Relaxed structures: I41/amd Sn(110) on Fmmm Rb2P3(111)

4 cells of Sn(110) on 1 of Rb2P3(111), with [001] along [1-10]; the film is strained by +3.3% and −3.5% in the plane and +0.6% along its normal. The learned potential PET-MAD placed the film on the substrate, for up to three pairs of terminations. DFT then relaxed up to 6 Å on each side of the interface, with the rest of the substrate held and the rest of the film rigid, and the same atoms of each slab alone.

The interface (P24Rb16Sn24), relaxed in r2SCAN+rVV10:
64
Lattice="6.5616 0 0 3.0588 7.9866 0 0 0 48" pbc="T T F"
P 6.481 0.914 6.731
Rb 3.228 2.041 6.739
Rb 5.075 6.059 7.042
P 6.439 2.894 7.545
P 8.319 7.362 7.588
P 7.011 7.828 9.239
P 5.204 3.353 9.261
Rb 1.925 4.694 9.937
Rb 0.619 0.663 10.124
P 3.942 1.818 10.104
P 3.437 6.284 12.719
Rb 6.76 7.463 12.713
Rb 5.452 3.385 12.902
P 2.171 4.736 13.509
P 0.378 0.255 13.599
P 7.467 5.173 15.19
P 5.674 0.693 15.28
Rb 2.393 2.044 15.887
Rb 4.143 5.952 16.076
P 7.467 7.131 16.07
P 3.881 3.601 18.69
Rb 7.204 4.78 18.685
Rb 5.896 0.702 18.873
P 2.615 2.053 19.48
P 3.881 5.559 19.57
P 1.349 2.49 21.162
P 2.615 5.996 21.252
Rb 5.896 7.347 21.859
Rb 4.587 3.269 22.047
P 7.91 4.449 22.041
P 4.313 0.927 24.638
Rb 1.074 2.09 24.64
Rb 2.838 6.008 24.869
P 4.329 2.867 25.546
P 6.147 7.355 25.466
P 2.992 3.364 27.164
P 4.865 7.795 27.158
P 1.769 1.787 28.01
Rb 6.17 4.665 27.961
Rb 5.06 0.594 28.059
Sn 2.477 2.505 30.739
Sn 3.879 6.532 30.925
Sn 5.552 2.647 31.148
Sn 7.096 6.557 31.061
Sn 5.793 0.29 32.878
Sn 2.44 0.387 32.885
Sn 7.476 4.285 32.853
Sn 4.02 4.394 32.995
Sn 3.806 2.278 35.125
Sn 7.034 2.265 35.11
Sn 5.354 6.252 35.077
Sn 8.543 6.28 35.141
Sn 0.844 0.075 37.146
Sn 4.125 0.075 37.146
Sn 2.374 4.069 37.146
Sn 5.655 4.069 37.146
Sn 1.607 2.075 39.296
Sn 4.888 2.075 39.296
Sn 3.137 6.069 39.296
Sn 6.418 6.069 39.296
Sn 2.478 0.078 41.302
Sn 5.759 0.078 41.302
Sn 4.007 4.071 41.302
Sn 7.288 4.071 41.302

The strained slab of I41/amd Sn(110) alone (Sn24), relaxed in r2SCAN+rVV10:
24
Lattice="6.5616 0 0 3.0588 7.9866 0 0 0 24" pbc="T T F"
Sn 0.928 1.594 6.822
Sn 4.209 1.593 6.822
Sn 2.457 5.586 6.822
Sn 5.741 5.587 6.822
Sn 4.044 3.834 8.752
Sn 7.324 3.834 8.754
Sn 5.571 7.827 8.753
Sn 8.853 7.827 8.753
Sn 2.755 1.901 10.96
Sn 6.035 1.901 10.96
Sn 4.282 5.894 10.96
Sn 7.565 5.894 10.96
Sn 0.882 0.106 12.989
Sn 4.162 0.106 12.989
Sn 2.411 4.1 12.989
Sn 5.692 4.1 12.989
Sn 1.645 2.106 15.139
Sn 4.925 2.106 15.139
Sn 3.174 6.1 15.139
Sn 6.455 6.1 15.139
Sn 2.515 0.109 17.145
Sn 5.796 0.109 17.145
Sn 4.044 4.102 17.145
Sn 7.325 4.102 17.145
